Relaxed point defects in Ca5GeSi2 (I4/mcm)

Each is one defect in a periodic cell, named by the atoms that it adds and removes. Nearby atoms may have rearranged, and its site needn't be the most stable one. Unless it was free, the lattice is the bulk crystal's, which may come from another functional.

One Ca vacancy (Ca39Ge8Si16), relaxed in r2SCAN:
63
Lattice="-7.6483 -7.6483 0 0 -15.2967 0 -15.2967 -15.2967 14.8016" pbc="T T T"
Si -6.747 -19.867 0
Si -4.68 -16.152 0
Si -3.078 -14.395 0
Si -6.793 -12.328 0
Ca -3.824 -11.473 0
Si -0.855 -10.617 0
Si -4.57 -8.55 0
Ca 0 -7.648 0
Si -2.968 -6.793 0
Ca -3.824 -3.824 0
Si -0.902 -3.078 0
Ca -8.935 -20.65 1.953
Ca -2.295 -16.583 1.953
Ca -6.362 -9.944 1.953
Ca -5.353 -6.362 1.953
Ca -6.245 -17.731 2.091
Ca -5.214 -13.894 2.091
Ca -9.051 -12.862 2.091
Ca -2.434 -9.051 2.091
Ge -7.648 -15.297 3.71
Ge -3.824 -11.473 3.687
Ge -3.824 -3.824 3.687
Ge -7.648 -7.648 3.846
Ca -12.846 -24.327 5.341
Ca -10.081 -21.553 5.334
Ca -6.257 -20.512 5.334
Ca -9.03 -17.748 5.341
Ca -12.864 -16.688 5.334
Ca -10.099 -13.915 5.341
Ca -6.266 -12.846 5.341
Ca -9.04 -10.081 5.334
Si -14.437 -25.913 7.401
Si -10.626 -23.801 7.401
Si -12.329 -22.085 7.401
Si -8.504 -19.967 7.401
Ca -11.473 -19.121 7.401
Si -14.441 -18.275 7.401
Si -10.616 -16.157 7.401
Ca -7.648 -15.297 7.401
Si -12.319 -14.441 7.401
Si -8.508 -12.329 7.401
Ca -11.473 -11.473 7.401
Ca -7.648 -7.648 7.401
Ca -13.905 -28.161 9.467
Ca -16.679 -25.396 9.461
Ca -12.846 -24.327 9.461
Ca -10.081 -21.553 9.467
Ca -13.915 -20.494 9.461
Ca -16.688 -17.729 9.467
Ca -12.864 -16.688 9.467
Ca -10.099 -13.915 9.461
Ge -15.297 -15.297 10.955
Ge -19.121 -26.769 11.114
Ge -15.297 -22.945 11.092
Ge -19.121 -19.121 11.114
Ca -20.511 -29.19 12.711
Ca -13.894 -25.379 12.711
Ca -17.731 -24.348 12.711
Ca -16.7 -20.511 12.711
Ca -17.592 -31.88 12.849
Ca -16.583 -28.298 12.849
Ca -20.65 -21.658 12.849
Ca -14.01 -17.592 12.849
